Relaxed point defects in Gd2TiO5 (Pnma)

Each is one defect in a periodic cell, named by the atoms that it adds and removes. Nearby atoms may have rearranged, and its site needn't be the most stable one. Unless it was free, the lattice is the bulk crystal's, which may come from another functional.

One interstitial K atom (Gd24KO60Ti12, net moment 0.1 μB), relaxed in r2SCAN with the lattice free:
97
Lattice="10.5312 0.0004 -0.0238 0.0004 11.2445 -0.0001 10.5057 11.2448 11.3679" pbc="T T T"
O 2.293 0.907 0.421
O 2.354 4.685 0.444
O 2.292 8.46 0.42
Gd 3.817 2.811 0.617
Gd 3.818 6.556 0.617
Gd 3.844 10.306 0.608
O 5.189 4.684 1.167
O 5.162 8.432 1.169
O 5.162 12.18 1.169
O 8.053 4.684 1.323
Ti 8.646 2.807 1.382
Ti 8.646 6.559 1.382
O 7.991 8.427 1.372
O 7.992 12.185 1.372
Ti 8.516 10.305 1.52
O 10.378 2.79 1.792
O 10.378 6.577 1.792
O 10.186 10.305 2.215
Gd 11.701 4.684 2.484
O 2.536 2.818 2.605
O 2.535 6.549 2.604
Gd 11.722 8.39 2.59
O 2.472 10.305 2.596
Gd 11.724 12.223 2.59
Gd 6.432 4.684 3.15
O 7.754 6.545 3.071
O 7.581 10.306 3.124
O 7.755 14.067 3.071
Gd 6.363 8.391 3.178
Gd 6.363 12.221 3.178
O 5.115 6.528 3.95
O 5.065 10.306 3.931
O 5.115 14.083 3.95
O 13.288 4.684 4.315
Ti 13.914 6.535 4.298
O 13.304 8.418 4.324
Ti 13.88 10.306 4.286
O 13.305 12.194 4.325
Ti 13.914 14.077 4.298
O 10.458 4.684 4.467
O 10.473 8.383 4.514
O 10.473 12.228 4.514
Gd 9.113 10.306 4.935
Gd 9.089 6.544 5.025
Gd 9.089 14.068 5.025
O 7.64 8.417 5.187
O 7.64 12.194 5.187
O 7.627 15.928 5.214
O 13.421 6.546 6.119
O 13.396 10.306 6.119
O 13.421 14.067 6.119
Gd 11.96 8.418 6.323
Gd 11.96 12.194 6.324
Gd 11.954 15.929 6.317
O 10.564 10.305 6.796
O 10.59 14.07 6.866
O 10.59 17.787 6.867
Ti 7.134 8.418 7.009
O 7.727 10.306 6.959
Ti 7.134 12.194 7.009
O 7.749 14.058 7.014
Ti 7.145 15.928 7.043
O 7.749 17.798 7.014
O 15.938 8.421 7.356
O 15.938 12.192 7.356
O 15.941 15.929 7.387
Gd 14.658 10.306 8.15
O 13.355 8.412 8.217
O 13.357 12.2 8.215
Gd 14.662 14.076 8.157
Gd 14.663 17.781 8.157
O 13.299 15.929 8.254
Gd 9.267 10.306 8.674
O 18.516 12.172 8.708
O 18.527 15.929 8.733
O 18.517 19.685 8.708
Gd 9.343 14.055 8.831
Gd 9.343 17.8 8.831
O 10.725 12.163 9.447
O 10.672 15.928 9.549
O 10.727 19.694 9.453
O 13.065 10.305 9.946
Ti 12.468 12.238 9.877
Ti 12.469 19.618 9.879
O 13.049 14.071 9.986
Ti 12.406 15.927 9.95
O 13.049 17.789 9.986
O 15.894 10.306 10.154
O 15.877 14.051 10.157
O 15.877 17.805 10.157
Gd 17.246 12.174 10.714
Gd 17.237 15.928 10.713
Gd 17.246 19.682 10.714
O 18.711 14.033 10.892
O 18.711 17.824 10.892
O 18.762 21.551 10.935
K 10.87 21.556 11.294
